Relaxed surfaces of ReNb11Mo6O48 (P1)

Miller indices refer to the conventional cell with roughly a = 11.5 Å, b = 8.0 Å, c = 10.2 Å, alpha = 89.6°, beta = 79.1°, gamma = 89.8°. A slab's termination, or an adsorbate's site, needn't be the most stable one. Unless it was free, the lattice is the bulk crystal's, which may come from another functional.

A (010) slab (12 Mo, 22 Nb, 96 O and 2 Re atoms), relaxed in r2SCAN with the first 57 atoms held:
132
Lattice="10.3218 0 0 2.1364 11.2678 0 0 0 30.8133" pbc="T T F"
Nb 0.155 0.004 13.061
Nb 0.838 3.762 13.157
Nb 1.553 7.513 13.158
O 8.667 0.359 13.428
O 0.975 1.775 13.399
O 2.979 3.348 13.434
O 9.316 4.129 13.388
O 1.696 5.547 13.403
O 3.695 7.125 13.435
O 10.021 7.854 13.379
O 2.393 9.334 13.387
O 4.382 10.885 13.424
O 5.002 1.047 13.47
O 7.186 2.644 13.493
O 5.682 4.775 13.465
O 7.851 6.426 13.526
O 6.394 8.585 13.491
O 8.619 10.183 13.515
Nb 3.135 1.385 13.664
Nb 3.832 5.138 13.67
Nb 4.544 8.898 13.676
Mo 6.872 0.959 13.763
Mo 7.556 4.729 13.751
Mo 8.281 8.486 13.753
O 0.89 3.746 15.34
O 1.597 7.565 15.337
O 0.211 0.005 15.424
O 3.082 1.372 15.45
O 3.798 5.16 15.446
O 6.905 0.833 15.476
O 7.56 4.558 15.457
O 8.289 8.331 15.455
O 4.464 8.965 15.455
Re 0.268 0.027 17.129
Nb 0.891 3.801 17.122
Nb 1.596 7.546 17.121
O 8.789 0.33 17.379
O 5.026 1.052 17.437
O 0.877 1.809 17.399
O 3.029 3.36 17.395
O 9.406 4.208 17.393
O 5.702 4.859 17.391
O 1.743 5.572 17.374
O 3.734 7.154 17.403
O 10.118 7.885 17.421
O 6.392 8.648 17.391
O 2.37 9.38 17.404
O 4.344 10.931 17.394
O 7.249 2.65 17.521
O 7.884 6.44 17.495
O 8.652 10.096 17.485
Nb 3.25 1.427 17.641
Nb 3.882 5.172 17.649
Mo 6.947 0.63 17.723
Mo 7.543 4.406 17.733
Mo 8.259 8.199 17.747
Nb 4.593 8.903 17.65
O 0.816 3.672 7.339
O 1.554 7.652 7.335
O 0.044 0.053 7.43
Nb 0.726 3.815 9.034
Nb 1.446 7.564 9.032
Re 0.15 0.049 9.096
O 9.196 4.223 9.24
O 5.51 4.865 9.17
O 6.225 8.675 9.184
O 4.301 10.934 9.245
O 4.866 1.077 9.262
O 2.989 3.355 9.288
O 1.708 5.569 9.276
O 3.694 7.166 9.29
O 9.904 7.892 9.267
O 8.642 0.406 9.377
O 0.907 1.799 9.407
O 7.059 2.666 9.404
O 7.691 6.428 9.425
O 2.351 9.387 9.391
O 8.501 10.131 9.381
Nb 3.108 1.449 9.72
Mo 7.383 4.532 9.733
Nb 3.746 5.184 9.708
Mo 8.11 8.297 9.739
Nb 4.462 8.917 9.722
Mo 6.813 0.75 9.751
O 0.174 0.015 11.271
O 6.799 0.755 11.435
O 0.88 3.763 11.377
O 7.391 4.543 11.426
O 3.851 5.157 11.447
O 1.6 7.527 11.378
O 8.099 8.321 11.432
O 3.148 1.38 11.461
O 4.572 8.939 11.46
O 0.224 0.014 19.195
O 0.919 3.757 19.286
O 1.641 7.519 19.294
O 7.025 0.715 19.401
O 3.111 1.38 19.392
O 7.605 4.525 19.418
O 3.843 5.159 19.403
O 8.303 8.275 19.436
O 4.534 8.958 19.405
Nb 0.966 3.747 21.046
Nb 2.406 11.259 20.99
Nb 1.678 7.503 21.05
O 8.868 0.337 21.527
O 5.13 1.039 21.487
O 1.024 1.781 21.456
O 7.366 2.626 21.548
O 3.004 3.358 21.49
O 5.823 4.783 21.523
O 1.736 5.547 21.48
O 3.715 7.125 21.5
O 6.536 8.561 21.533
O 2.445 9.323 21.453
O 4.423 10.881 21.482
O 9.545 4.092 21.562
O 8.059 6.393 21.592
O 10.255 7.846 21.565
O 8.793 10.15 21.566
Nb 3.241 1.371 21.8
Nb 3.94 5.129 21.818
Nb 4.651 8.89 21.82
Mo 6.967 0.933 21.897
Mo 7.667 4.692 21.912
Mo 8.382 8.454 21.914
O 3.212 1.37 23.492
O 3.894 5.136 23.509
O 4.59 8.917 23.51
O 6.97 0.872 23.556
O 7.661 4.601 23.57
O 8.383 8.395 23.573
